Relaxed point defects in BiGaSe3 (Ama2)

Each is one defect in a periodic cell, named by the atoms that it adds and removes. Nearby atoms may have rearranged, and its site needn't be the most stable one. Unless it was free, the lattice is the bulk crystal's, which may come from another functional.

One Ga vacancy (Bi10Ga9Se30, charge -3), loosely relaxed in r2SCAN+rVV10:
49
Lattice="8.0315 0 -6.4723 4.0158 11.1311 3.2362 4.0158 0 12.9447" pbc="T T T"
Bi 10.947 7.503 -3.481
Ga 7.015 2.591 -2.82
Se 5.012 1.518 -1.825
Se 9.03 1.507 -1.832
Se 7.007 4.763 -1.799
Bi 5.018 3.652 0.038
Bi 9.023 3.666 0.034
Ga 9.06 8.446 0.271
Se 9.048 6.305 1.345
Se 5.076 6.359 1.328
Se 7.113 9.572 1.316
Se 11.043 9.579 1.282
Se 2.989 2.022 1.373
Se 7.02 1.987 1.355
Bi 7.054 7.528 3.218
Bi 11.14 7.65 3.36
Ga 7.042 2.545 3.648
Ga 11.082 2.55 3.652
Ga 3.014 2.581 3.665
Se 5.015 9.037 4.522
Se 8.992 9.182 4.544
Se 9.06 1.488 4.648
Se 7.027 4.753 4.625
Se 11.056 4.757 4.62
Se 5.028 1.502 4.668
Se 3.009 4.762 4.674
Se 13.027 8.87 4.805
Bi 5.013 3.653 6.524
Bi 9.061 3.688 6.482
Bi 13.058 3.738 6.589
Ga 5.026 8.476 6.808
Ga 8.998 8.593 6.858
Se 3.014 2.012 7.814
Se 7.06 2.047 7.826
Se 11.045 2.044 7.829
Se 13.025 6.244 7.828
Se 8.937 6.352 7.771
Se 6.948 9.629 7.832
Se 10.915 9.612 7.798
Se 5.016 6.343 7.912
Bi 11.058 7.499 9.454
Bi 6.955 7.69 9.882
Ga 6.998 2.611 10.123
Se 13.032 9.089 10.937
Se 9.089 9.156 11.016
Se 5.054 1.486 11.091
Se 7.049 4.792 11.145
Ga 9.018 8.603 13.305
Se 7.131 9.626 14.289

One Ga vacancy (Bi10Ga9Se30, charge -2, atomic moments summing to 0.6 μB), loosely relaxed in r2SCAN+rVV10:
49
Lattice="8.0315 0 -6.4723 4.0158 11.1311 3.2362 4.0158 0 12.9447" pbc="T T T"
Bi 10.922 7.583 -3.55
Ga 7.041 2.609 -2.842
Se 9.051 1.52 -1.854
Se 5.046 1.514 -1.845
Se 7.046 4.786 -1.831
Bi 5.068 3.616 0.048
Bi 9.048 3.673 0.004
Ga 9.074 8.474 0.292
Se 7.061 1.977 1.35
Se 3.006 2.053 1.347
Se 5.045 6.362 1.317
Se 7.126 9.577 1.332
Se 9.038 6.316 1.356
Se 11.051 9.569 1.364
Bi 7.01 7.491 3.217
Bi 11.048 7.539 3.382
Ga 3.026 2.61 3.642
Ga 7.046 2.55 3.644
Ga 11.068 2.553 3.643
Se 4.95 8.958 4.547
Se 5.02 1.517 4.65
Se 3.019 4.795 4.646
Se 7.038 4.751 4.634
Se 11.047 4.755 4.637
Se 8.943 9.125 4.578
Se 9.062 1.483 4.658
Se 13.003 8.525 5.128
Bi 5.013 3.65 6.51
Bi 9.052 3.64 6.514
Bi 13.078 3.784 6.531
Ga 4.976 8.429 6.848
Ga 8.923 8.599 6.902
Se 13.014 6.607 7.397
Se 3.024 2.004 7.815
Se 7.04 2.021 7.826
Se 11.08 2.055 7.809
Se 8.94 6.356 7.829
Se 10.821 9.701 7.803
Se 6.867 9.599 7.901
Se 4.98 6.296 7.967
Bi 11.093 7.592 9.429
Bi 6.979 7.544 9.867
Ga 7.037 2.606 10.115
Se 9.105 9.081 10.979
Se 13.054 9.153 10.956
Se 5.067 1.56 11.141
Se 7.083 4.784 11.146
Ga 9.078 8.597 13.288
Se 7.242 9.716 14.285

One Bi vacancy (Bi9Ga10Se30, charge -3), relaxed in r2SCAN+rVV10:
49
Lattice="8.0315 0 -6.4723 4.0158 11.1311 3.2362 4.0158 0 12.9447" pbc="T T T"
Bi 10.999 7.413 -3.279
Ga 6.963 2.673 -2.913
Se 4.969 1.595 -1.868
Se 9.009 1.563 -1.869
Se 9.022 9.069 -1.93
Se 6.956 4.825 -1.791
Bi 8.991 3.615 0.003
Bi 4.758 3.59 0.072
Ga 9.058 8.554 0.376
Se 6.988 2.036 1.334
Se 2.784 2.143 1.287
Se 5.028 6.394 1.383
Se 9.003 6.358 1.368
Se 7.045 9.624 1.385
Se 11.046 9.618 1.381
Bi 11.024 7.311 3.26
Bi 7.002 7.498 3.273
Ga 3.001 2.617 3.543
Ga 7.084 2.66 3.611
Ga 11.208 2.667 3.653
Se 5.054 1.565 4.585
Se 9.111 1.591 4.58
Se 7.063 4.832 4.636
Se 13.045 8.974 4.558
Se 4.994 9.082 4.557
Se 9.066 9.058 4.561
Se 3.014 4.784 4.653
Se 11.226 4.83 4.689
Bi 5.082 3.612 6.479
Bi 9.282 3.601 6.535
Ga 13.035 8.454 6.859
Ga 5.016 8.565 6.866
Ga 9.012 8.562 6.869
Se 3.007 2.101 7.793
Se 7.111 2.121 7.814
Se 11.265 2.21 7.777
Se 13.051 6.27 7.836
Se 5.026 6.352 7.845
Se 9.032 6.356 7.844
Se 11.053 9.601 7.836
Se 15.035 9.596 7.85
Se 7.025 9.615 7.868
Bi 11.091 7.377 9.675
Bi 7.06 7.34 9.775
Ga 6.879 2.656 10.141
Se 5.024 1.367 10.925
Se 9.039 9.051 11.013
Se 6.864 4.816 11.209
Ga 9.033 8.586 13.317

One Bi vacancy (Bi9Ga10Se30, charge -2, atomic moments summing to 0.6 μB), relaxed in r2SCAN+rVV10:
49
Lattice="8.0315 0 -6.4723 4.0158 11.1311 3.2362 4.0158 0 12.9447" pbc="T T T"
Bi 10.993 7.417 -3.269
Ga 7.006 2.676 -2.87
Se 4.973 1.585 -1.932
Se 9.018 9.064 -1.918
Se 8.991 1.55 -1.798
Se 6.9 4.821 -1.728
Bi 4.681 3.649 -0.011
Bi 8.978 3.629 0.057
Ga 9.046 8.529 0.384
Se 2.634 2.145 1.305
Se 6.923 2.094 1.323
Se 5.028 6.35 1.401
Se 9.002 6.35 1.41
Se 7.036 9.6 1.393
Se 11.034 9.604 1.397
Bi 11.02 7.352 3.264
Bi 6.999 7.515 3.297
Ga 2.946 2.607 3.588
Ga 11.227 2.612 3.623
Ga 7.101 2.653 3.607
Se 5.033 1.572 4.548
Se 9.137 1.58 4.573
Se 13.042 9.001 4.564
Se 4.985 9.102 4.562
Se 9.048 9.068 4.573
Se 2.984 4.783 4.661
Se 7.152 4.814 4.673
Se 11.322 4.791 4.668
Bi 5.082 3.63 6.457
Bi 9.365 3.673 6.461
Ga 13.037 8.448 6.865
Ga 9.018 8.537 6.876
Ga 5.008 8.56 6.863
Se 7.169 2.173 7.739
Se 3.022 2.101 7.762
Se 11.482 2.355 7.794
Se 13.056 6.268 7.845
Se 15.044 9.575 7.848
Se 9.019 6.332 7.858
Se 5.015 6.355 7.859
Se 7.027 9.598 7.877
Se 11.049 9.587 7.851
Bi 11.086 7.388 9.685
Bi 7.043 7.384 9.784
Ga 6.881 2.614 10.07
Se 5.05 1.307 10.863
Se 9.047 9.044 11.022
Se 6.759 4.768 11.178
Ga 9.032 8.542 13.321

One interstitial Se atom (Bi10Ga10Se31, charge -2), loosely relaxed in r2SCAN+rVV10:
51
Lattice="8.0315 0 -6.4723 4.0158 11.1311 3.2362 4.0158 0 12.9447" pbc="T T T"
Bi 10.873 7.865 -3.068
Ga 7.019 2.386 -2.862
Se 6.864 4.613 -2.039
Se 4.976 1.411 -1.821
Se 9.05 1.408 -1.831
Se 9.081 6.855 -0.922
Bi 9.029 3.835 -0.134
Ga 9.015 9.026 -0.059
Bi 5.031 3.574 0.015
Se 3.089 1.774 1.283
Se 7.099 2.121 1.328
Se 7.038 9.513 1.319
Se 10.993 9.551 1.339
Se 10.896 2.068 1.367
Se 4.895 6.352 1.359
Se 9.017 5.593 2.215
Bi 7.007 7.287 3.134
Bi 10.981 7.363 3.184
Ga 3.048 2.357 3.571
Ga 7.026 2.667 3.632
Ga 11.024 2.705 3.64
Se 3.126 4.594 4.372
Se 13.065 9.073 4.445
Se 8.993 8.961 4.486
Se 5.076 9.206 4.54
Se 5.104 1.428 4.648
Se 9.034 1.601 4.634
Se 6.962 4.767 4.837
Se 11.134 4.782 4.88
Bi 4.911 3.593 6.451
Bi 9.023 3.589 6.624
Ga 13.085 8.566 6.75
Ga 9.096 8.437 6.786
Ga 5.014 8.554 6.794
Se 11.056 9.662 7.651
Se 11.051 1.862 7.774
Se 5.038 6.352 7.78
Se 7.08 9.538 7.808
Se 6.954 1.999 7.855
Se 9.186 6.346 7.95
Se 13.098 6.446 7.88
Bi 7.078 7.462 9.689
Bi 11.264 7.732 9.82
Ga 7.001 2.567 10.141
Se 13.032 9.954 10.655
Se 9.03 9.138 10.979
Se 4.987 1.545 11.141
Se 6.977 4.747 11.164
Bi 5.061 3.569 13.099
Ga 8.998 8.506 13.258
Se 7.061 9.734 14.137

One interstitial Se atom (Bi10Ga10Se31, charge -1, atomic moments summing to 0.6 μB), loosely relaxed in r2SCAN+rVV10:
51
Lattice="8.0315 0 -6.4723 4.0158 11.1311 3.2362 4.0158 0 12.9447" pbc="T T T"
Bi 10.885 7.805 -3.035
Ga 7 2.409 -2.921
Se 6.944 4.602 -2.009
Se 4.976 1.446 -1.856
Se 9.056 1.375 -1.915
Se 9.06 6.858 -0.646
Bi 9.044 3.559 -0.134
Bi 5.054 3.594 -0.008
Ga 9.017 9.102 0.013
Se 3.059 1.827 1.23
Se 7.067 1.977 1.288
Se 4.904 6.363 1.436
Se 7.013 9.577 1.363
Se 11.011 9.608 1.39
Se 8.987 5.847 1.92
Bi 6.967 7.412 3.21
Bi 11.011 7.446 3.243
Ga 3.065 2.39 3.521
Ga 7.047 2.593 3.577
Ga 11.029 2.663 3.596
Se 3.064 4.596 4.4
Se 9.01 9.021 4.543
Se 13.077 9.077 4.509
Se 5.099 1.437 4.606
Se 9.052 1.552 4.602
Se 5.032 9.241 4.563
Se 7.024 4.743 4.69
Se 11.089 4.783 4.75
Bi 4.946 3.623 6.391
Bi 9.033 3.586 6.558
Ga 9.085 8.443 6.833
Ga 13.073 8.524 6.805
Ga 5.01 8.574 6.824
Se 11.042 1.864 7.725
Se 11.055 9.625 7.749
Se 2.975 2.002 7.792
Se 6.971 2.016 7.804
Se 5.011 6.368 7.79
Se 7.075 9.548 7.84
Se 13.085 6.41 7.931
Se 9.182 6.334 7.974
Bi 7.066 7.442 9.696
Bi 11.22 7.708 9.871
Ga 6.999 2.586 10.092
Se 13.027 9.91 10.698
Se 9.009 9.123 11.017
Se 4.991 1.544 11.095
Se 7.001 4.749 11.16
Bi 5.043 3.576 13.048
Ga 9 8.5 13.299
Se 7.047 9.679 14.234

One interstitial Ga atom (Bi10Ga11Se30, charge +3), loosely relaxed in r2SCAN+rVV10:
51
Lattice="8.0315 0 -6.4723 4.0158 11.1311 3.2362 4.0158 0 12.9447" pbc="T T T"
Ga 7.008 2.455 -2.736
Se 6.975 4.692 -1.889
Se 4.96 1.475 -1.768
Se 9.086 1.499 -1.763
Ga 11.035 10.508 -1.281
Bi 5.03 3.574 0.066
Bi 9.009 3.58 0.052
Ga 8.958 8.711 0.403
Se 11.045 9.897 1.144
Se 3.021 1.924 1.335
Se 7.035 1.947 1.336
Se 5.013 6.398 1.367
Se 8.995 6.493 1.358
Se 6.966 9.686 1.434
Bi 3.027 7.369 3.099
Bi 7.127 7.484 3.169
Bi 11.092 7.237 3.347
Ga 3.017 2.595 3.612
Ga 7.034 2.585 3.616
Ga 11.045 2.635 3.575
Se 9.104 9.062 4.493
Se 12.976 9.104 4.503
Se 5.035 1.538 4.636
Se 9.071 1.521 4.605
Se 3.004 4.773 4.629
Se 5.015 9.304 4.574
Se 7.116 4.755 4.717
Se 11.041 4.814 4.675
Bi 8.931 3.53 6.505
Bi 4.971 3.612 6.499
Ga 9.051 8.576 6.807
Ga 13.044 8.603 6.821
Ga 5.08 8.641 6.887
Se 2.998 1.978 7.784
Se 6.985 1.952 7.803
Se 13.097 6.388 7.821
Se 5.014 6.452 7.817
Se 15.053 9.64 7.845
Se 11.038 1.746 7.908
Se 9.064 6.389 7.87
Se 11.045 9.614 7.861
Se 7.088 9.665 7.885
Bi 10.96 7.386 9.596
Bi 7.031 7.607 9.782
Ga 7.008 2.567 10.098
Se 9.089 9.157 10.991
Se 13.05 9.302 11.022
Se 4.984 1.515 11.084
Se 6.959 4.735 11.195
Bi 5.134 3.556 12.966
Ga 9.019 8.594 13.282

One interstitial Ga atom (Bi10Ga11Se30, charge +1), relaxed in r2SCAN+rVV10:
51
Lattice="8.0315 0 -6.4723 4.0158 11.1311 3.2362 4.0158 0 12.9447" pbc="T T T"
Ga 7.008 2.6 -2.795
Se 9.053 9.016 -1.961
Se 4.971 1.525 -1.798
Se 9.003 1.49 -1.809
Se 6.964 4.764 -1.779
Bi 8.986 3.558 0.082
Bi 5.013 3.606 0.15
Ga 9.038 8.489 0.379
Se 2.972 1.954 1.346
Se 7.04 9.603 1.346
Se 6.993 1.909 1.356
Se 9.038 6.344 1.419
Se 5.041 6.351 1.409
Se 11.034 9.606 1.357
Bi 3.084 7.452 3.189
Bi 11.05 7.528 3.255
Bi 7.049 7.56 3.285
Ga 2.973 2.54 3.634
Ga 6.989 2.535 3.636
Ga 11.009 2.564 3.634
Se 5.01 9.17 4.524
Se 9.049 9.196 4.528
Se 13.057 9.189 4.518
Se 2.932 4.738 4.642
Se 6.993 4.747 4.627
Se 4.992 1.5 4.671
Se 9.016 1.495 4.662
Se 11.013 4.759 4.656
Bi 8.996 3.695 6.434
Bi 4.912 3.681 6.46
Ga 5.023 8.556 6.806
Ga 9.039 8.577 6.81
Ga 13.062 8.557 6.797
Se 2.99 1.975 7.815
Se 9.006 6.38 7.817
Se 13.081 6.366 7.805
Se 7.032 9.627 7.837
Se 11.061 9.596 7.843
Se 6.952 2.033 7.853
Se 10.984 1.955 7.851
Se 5.017 6.391 7.853
Ga 8.925 0.39 8.675
Bi 11.023 7.404 9.632
Bi 7.016 7.558 9.732
Ga 6.943 2.63 10.165
Se 9.083 9.107 10.987
Se 4.981 1.504 11.143
Se 6.988 4.785 11.206
Bi 5.022 3.639 12.985
Ga 9.047 8.515 13.271
Se 7.049 9.594 14.295

One interstitial Ga atom (Bi10Ga11Se30, charge +2, atomic moments summing to 0.7 μB), loosely relaxed in r2SCAN+rVV10:
51
Lattice="8.0315 0 -6.4723 4.0158 11.1311 3.2362 4.0158 0 12.9447" pbc="T T T"
Ga 7.043 2.559 -2.798
Se 4.99 1.37 -1.952
Se 9.038 9.287 -1.87
Se 9.034 1.484 -1.797
Se 6.966 4.736 -1.825
Bi 5.011 3.617 0.121
Bi 8.98 3.552 0.09
Ga 9.028 8.621 0.444
Se 6.979 1.922 1.346
Se 2.971 1.99 1.328
Se 9.017 6.415 1.354
Se 6.976 9.614 1.416
Se 11.073 9.631 1.418
Se 4.966 6.334 1.461
Bi 3.074 7.536 3.221
Bi 11.043 7.514 3.245
Bi 7.053 7.551 3.303
Ga 2.986 2.549 3.625
Ga 6.985 2.512 3.64
Ga 11.003 2.535 3.617
Se 5.023 9.182 4.544
Se 9.045 9.167 4.543
Se 13.04 9.192 4.524
Se 7.006 4.729 4.644
Se 10.991 4.736 4.639
Se 4.984 1.489 4.657
Se 9.014 1.481 4.673
Se 2.989 4.74 4.678
Bi 4.894 3.682 6.434
Bi 9.005 3.708 6.398
Ga 5.015 8.539 6.82
Ga 13.051 8.547 6.798
Ga 9.04 8.571 6.833
Se 6.99 1.877 7.842
Se 10.997 1.86 7.846
Se 2.983 1.952 7.8
Se 13.082 6.367 7.818
Se 11.06 9.612 7.846
Se 5.027 6.371 7.853
Se 9.074 6.39 7.894
Se 7.029 9.613 7.854
Ga 8.989 0.548 8.539
Bi 11.028 7.457 9.644
Bi 6.997 7.583 9.756
Ga 6.926 2.514 10.155
Se 9.07 9.109 11.007
Se 6.959 4.707 11.15
Se 4.953 1.47 11.153
Bi 5.052 3.677 12.926
Ga 9.028 8.502 13.291
Se 7.037 9.606 14.294

One interstitial Bi atom (Bi11Ga10Se30, charge +5), loosely relaxed in r2SCAN+rVV10:
51
Lattice="8.0315 0 -6.4723 4.0158 11.1311 3.2362 4.0158 0 12.9447" pbc="T T T"
Bi 11.056 7.673 -3.233
Ga 7.107 2.619 -2.829
Se 5.155 1.577 -1.782
Se 9.118 1.552 -1.8
Se 7.19 4.818 -1.734
Bi 9.124 3.862 -0.111
Bi 5.111 3.574 0.183
Ga 8.922 8.702 0.227
Se 2.941 2.074 1.221
Se 4.929 6.535 1.306
Se 8.92 6.511 1.286
Se 10.957 9.701 1.295
Se 7.145 2.044 1.383
Se 6.97 9.724 1.353
Bi 10.817 7.565 3.075
Bi 6.877 7.634 3.203
Ga 2.988 2.627 3.54
Ga 6.905 2.593 3.657
Ga 10.429 2.802 3.749
Se 13.014 9.118 4.445
Se 8.978 9.245 4.442
Se 3.089 4.834 4.546
Se 4.978 9.332 4.479
Se 4.905 1.495 4.635
Se 10.899 4.884 4.634
Se 6.936 4.78 4.715
Se 8.814 1.464 4.767
Bi 5.097 3.723 6.42
Bi 13.021 3.803 6.403
Bi 9.014 3.604 6.647
Ga 9.146 8.538 6.674
Ga 4.828 8.6 6.711
Ga 13.12 8.704 6.803
Se 7.006 9.592 7.609
Se 4.897 6.401 7.701
Se 7.102 1.996 7.817
Se 11.157 2.099 7.795
Se 9.07 6.385 7.758
Se 13.053 6.484 7.805
Se 11.046 9.656 7.754
Se 15.023 9.811 7.854
Se 4.04 1.754 8.945
Bi 6.99 7.173 9.436
Bi 11.16 7.58 9.604
Ga 7.274 2.665 10.07
Bi 6.947 10.838 10.101
Se 8.95 9.147 10.913
Se 12.971 9.319 10.899
Se 5.227 1.502 11.018
Se 7.193 4.845 11.076
Ga 8.94 8.734 13.298

One interstitial Bi atom (Bi11Ga10Se30, charge +3), loosely relaxed in r2SCAN+rVV10:
51
Lattice="8.0315 0 -6.4723 4.0158 11.1311 3.2362 4.0158 0 12.9447" pbc="T T T"
Bi 10.997 7.419 -3.311
Ga 7.089 2.546 -2.855
Se 9.119 9.126 -2.024
Se 9.032 1.449 -1.764
Se 4.989 1.49 -1.809
Se 7.08 4.724 -1.842
Bi 5.087 3.733 -0.086
Bi 8.981 3.472 0.157
Ga 9.243 8.456 0.223
Se 7.102 9.453 1.12
Se 5.074 6.338 1.324
Se 9.172 6.317 1.317
Se 11.111 9.642 1.311
Se 6.89 1.949 1.388
Se 2.977 2.453 1.538
Bi 7.148 7.194 3.057
Bi 11.267 7.486 3.12
Bi 7.093 10.985 3.545
Ga 10.951 2.522 3.649
Ga 6.977 2.636 3.647
Ga 2.993 2.661 3.899
Se 5.122 9.145 4.455
Se 9.083 9.178 4.47
Se 13.126 9.173 4.486
Se 10.96 4.733 4.593
Se 5.025 1.546 4.746
Se 8.975 1.51 4.687
Se 6.967 4.797 4.708
Se 2.955 4.823 4.883
Bi 12.92 3.73 6.41
Bi 8.984 3.549 6.586
Bi 4.982 3.544 6.67
Ga 13.069 8.586 6.772
Ga 5.163 8.724 6.816
Ga 9.059 8.699 6.834
Se 9.084 6.474 7.733
Se 7.021 1.873 7.831
Se 11.038 1.944 7.806
Se 13.098 6.404 7.839
Se 5.116 6.496 7.769
Se 11.102 9.671 7.835
Se 3.008 1.838 7.863
Se 7.105 9.754 7.878
Bi 7.135 7.535 9.672
Bi 11.028 7.545 9.676
Ga 7.01 2.558 10.087
Se 9.078 9.201 10.961
Se 6.989 4.77 11.051
Se 5.052 1.484 11.172
Ga 8.944 8.494 13.198
Se 7.059 9.598 14.295

One interstitial Bi atom (Bi11Ga10Se30, charge +2, atomic moments summing to 0.7 μB), relaxed in r2SCAN+rVV10:
51
Lattice="8.0315 0 -6.4723 4.0158 11.1311 3.2362 4.0158 0 12.9447" pbc="T T T"
Bi 10.943 7.384 -3.336
Ga 7.091 2.57 -2.902
Se 9.091 9.112 -2.013
Se 5.081 1.495 -1.853
Se 7.212 4.768 -1.9
Se 9.077 1.494 -1.844
Bi 5.155 3.793 -0.196
Bi 9.036 3.455 0.152
Ga 9.109 8.501 0.262
Se 9.116 6.323 1.324
Se 5.037 6.369 1.289
Se 7.09 9.543 1.286
Se 11.067 9.601 1.328
Se 6.905 1.978 1.351
Se 3.035 2.696 1.49
Bi 7.095 7.257 3.07
Bi 11.2 7.449 3.135
Ga 11.027 2.456 3.616
Ga 6.998 2.614 3.627
Ga 3.019 2.76 3.854
Bi 7.019 11 4.254
Se 10.928 4.705 4.504
Se 4.999 9.017 4.491
Se 9.082 9.083 4.504
Se 13.06 9.207 4.464
Se 9.007 1.487 4.648
Se 5.009 1.542 4.678
Se 6.993 4.757 4.715
Se 3.029 4.871 4.949
Bi 12.961 3.786 6.302
Bi 9.032 3.515 6.557
Bi 5.042 3.499 6.654
Ga 5.077 8.609 6.833
Ga 9.045 8.6 6.842
Ga 13.035 8.627 6.751
Se 3.027 1.796 7.817
Se 7.082 1.816 7.791
Se 11.141 1.982 7.754
Se 5.104 6.416 7.844
Se 9.036 6.415 7.812
Se 13.002 6.425 7.768
Se 7.059 9.697 7.82
Se 11.053 9.671 7.828
Bi 7.09 7.589 9.716
Bi 10.999 7.569 9.694
Ga 7.073 2.494 10.058
Se 7.045 4.748 10.95
Se 9.07 9.246 10.975
Se 5.078 1.483 11.134
Ga 9.03 8.578 13.238
Se 7.041 9.583 14.296

Se in place of one Ga atom (Bi10Ga9Se31, charge +1), loosely relaxed in r2SCAN+rVV10:
50
Lattice="8.0315 0 -6.4723 4.0158 11.1311 3.2362 4.0158 0 12.9447" pbc="T T T"
Ga 7.028 2.583 -2.882
Se 9.068 9.158 -1.961
Se 5.037 1.5 -1.88
Se 9.043 1.506 -1.872
Se 7.035 4.766 -1.856
Bi 5.052 3.565 0.016
Bi 9.04 3.575 0.004
Ga 9.085 8.53 0.333
Se 3.012 1.939 1.299
Se 7.041 1.927 1.309
Se 5.07 6.311 1.4
Se 9.104 6.354 1.404
Se 7.139 9.588 1.39
Se 11.051 9.589 1.383
Bi 3.072 7.556 3.195
Bi 11 7.439 3.255
Bi 7.06 7.47 3.27
Ga 2.998 2.591 3.578
Ga 7.022 2.561 3.589
Ga 11.022 2.606 3.611
Se 13.072 9.293 4.513
Se 4.997 1.513 4.589
Se 9.039 1.474 4.609
Se 7.032 4.727 4.648
Se 3 4.772 4.603
Se 5.038 9.057 4.574
Se 9.018 9.116 4.579
Se 11.023 4.76 4.686
Bi 9.002 3.533 6.513
Bi 4.996 3.582 6.479
Se 13.044 8.984 6.837
Ga 4.976 8.472 6.871
Ga 8.861 8.555 6.87
Se 13.056 6.695 7.516
Se 6.985 1.931 7.803
Se 11.056 1.927 7.783
Se 3.009 1.953 7.811
Se 4.998 6.299 7.916
Se 8.974 6.36 7.882
Se 6.885 9.589 7.927
Se 10.66 9.748 7.99
Bi 7.048 7.375 9.72
Bi 11.037 7.581 9.703
Ga 7.047 2.596 10.07
Se 9.052 9.061 11.03
Se 5.033 1.574 11.135
Se 7.031 4.748 11.143
Bi 5.022 3.578 13.017
Ga 9.211 8.474 13.316
Se 7.432 9.72 14.404

Se in place of one Bi atom (Bi9Ga10Se31, charge +1), loosely relaxed in r2SCAN+rVV10:
50
Lattice="8.0315 0 -6.4723 4.0158 11.1311 3.2362 4.0158 0 12.9447" pbc="T T T"
Bi 11.042 7.487 -3.259
Ga 7.101 2.689 -2.871
Se 9.048 9.133 -1.953
Se 9.057 1.549 -1.859
Se 5.087 1.565 -1.924
Se 7.035 4.825 -1.769
Bi 5.027 3.645 0.025
Bi 9.028 3.604 0.084
Ga 9.018 8.528 0.331
Se 6.996 1.966 1.323
Se 2.863 2.147 1.265
Se 7.01 9.621 1.334
Se 5.045 6.338 1.392
Se 9.01 6.367 1.392
Se 11.04 9.586 1.37
Bi 7.023 7.537 3.244
Bi 11.026 7.529 3.248
Ga 7.02 2.603 3.603
Ga 2.973 2.689 3.601
Ga 11.011 2.594 3.668
Se 4.98 9.123 4.529
Se 13.055 9.123 4.513
Se 9.021 9.161 4.534
Se 4.983 1.541 4.552
Se 9.024 1.519 4.648
Se 7.072 4.783 4.639
Se 2.99 4.823 4.707
Se 11.174 4.734 4.8
Bi 5.025 3.627 6.485
Bi 9.033 3.639 6.523
Ga 13.053 8.416 6.774
Ga 5.006 8.502 6.813
Ga 9.039 8.517 6.809
Se 11.217 2.147 7.74
Se 7.007 1.982 7.842
Se 13.059 6.223 7.796
Se 7.023 9.58 7.831
Se 11.081 9.564 7.784
Se 3.05 1.994 7.861
Se 5.008 6.342 7.874
Se 9.033 6.347 7.857
Bi 7.028 7.515 9.712
Bi 11.068 7.497 9.687
Ga 7.049 2.612 10.108
Se 9.071 9.106 10.972
Se 6.868 4.745 11.246
Se 5.038 1.597 11.29
Se 5.027 3.573 12.856
Ga 9.046 8.493 13.261
Se 7.024 9.558 14.233

Ga in place of one Se atom (Bi10Ga11Se29, charge +1), loosely relaxed in r2SCAN+rVV10:
50
Lattice="8.0315 0 -6.4723 4.0158 11.1311 3.2362 4.0158 0 12.9447" pbc="T T T"
Bi 10.976 7.454 -3.314
Ga 7.037 2.646 -2.867
Se 5.025 1.581 -1.86
Se 9.036 1.602 -1.834
Se 7.012 4.836 -1.836
Ga 8.109 8.238 -1.731
Bi 4.958 3.644 0.02
Bi 9.032 3.67 0.076
Ga 8.901 8.477 0.575
Se 3.036 1.983 1.33
Se 7.003 2.018 1.274
Se 10.945 9.64 1.443
Se 5.077 6.419 1.658
Se 6.996 9.69 1.686
Se 9.007 6.366 1.774
Bi 11.035 7.679 3.439
Ga 7.006 2.585 3.569
Ga 11.021 2.583 3.553
Ga 2.994 2.66 3.602
Bi 7.027 7.661 3.577
Se 13.197 9.363 4.427
Se 9.039 9.491 4.528
Se 9.028 1.494 4.57
Se 5 1.564 4.62
Se 7.025 4.724 4.638
Se 11.033 4.731 4.634
Se 3.013 4.844 4.639
Se 4.794 9.144 4.65
Bi 9.019 3.569 6.436
Bi 5.052 3.622 6.5
Ga 13.165 8.758 6.684
Ga 8.975 8.8 6.764
Ga 4.958 8.624 6.946
Se 13.415 6.413 7.38
Se 8.654 6.5 7.386
Se 7.004 1.931 7.746
Se 2.98 1.991 7.74
Se 11.038 1.956 7.806
Se 11.116 9.525 7.851
Se 6.998 9.763 7.885
Se 4.995 6.471 8.064
Bi 11.207 6.899 8.953
Bi 7.091 7.533 9.626
Ga 7.031 2.608 10.01
Se 5.028 1.493 10.996
Se 6.99 4.778 11.028
Se 9.667 8.816 11.161
Bi 4.993 3.51 12.892
Ga 9.148 8.584 13.477
Se 7.089 9.7 14.314

Ga in place of one Se atom (Bi10Ga11Se29, charge +3), relaxed in r2SCAN+rVV10:
50
Lattice="8.0315 0 -6.4723 4.0158 11.1311 3.2362 4.0158 0 12.9447" pbc="T T T"
Bi 11.045 7.678 -3.136
Ga 7.015 2.466 -2.612
Se 4.922 1.522 -1.67
Se 6.949 4.692 -1.684
Se 9.054 1.451 -1.594
Bi 9.09 3.667 0.12
Bi 5.12 3.526 0.269
Ga 8.979 8.687 0.257
Se 11.006 9.77 1.223
Se 9.036 6.503 1.283
Se 6.943 9.622 1.32
Se 4.941 6.338 1.444
Se 7.093 1.96 1.466
Se 3.095 1.63 1.56
Bi 11.003 7.756 3.12
Bi 7.059 7.482 3.155
Ga 3.062 2.4 3.834
Ga 7.083 2.579 3.76
Ga 11.078 2.74 3.771
Se 13.088 9.375 4.324
Se 4.974 9.209 4.405
Se 8.966 9.245 4.448
Se 3.005 4.678 4.617
Se 5.134 1.46 4.832
Se 9.138 1.559 4.757
Se 7.141 4.77 4.767
Se 11.034 4.992 4.762
Ga 13.056 5.904 5.797
Ga 13.062 8.352 6.471
Bi 5.008 3.69 6.553
Bi 8.985 3.591 6.683
Ga 9.042 8.514 6.691
Ga 4.982 8.66 6.731
Bi 13.068 3.052 7.11
Se 14.961 9.431 7.643
Se 11.182 9.422 7.653
Se 7.062 9.683 7.666
Se 9.068 6.398 7.843
Se 4.957 6.491 7.758
Se 3.07 2.094 7.974
Se 6.993 2.082 7.996
Se 10.953 1.708 8.052
Bi 6.985 7.605 9.507
Bi 11.031 7.598 9.759
Ga 6.991 2.717 10.282
Se 9.109 9.106 10.925
Se 13.001 9.346 10.927
Se 5.008 1.587 11.295
Se 7.055 4.969 11.259
Ga 9.046 8.435 13.236
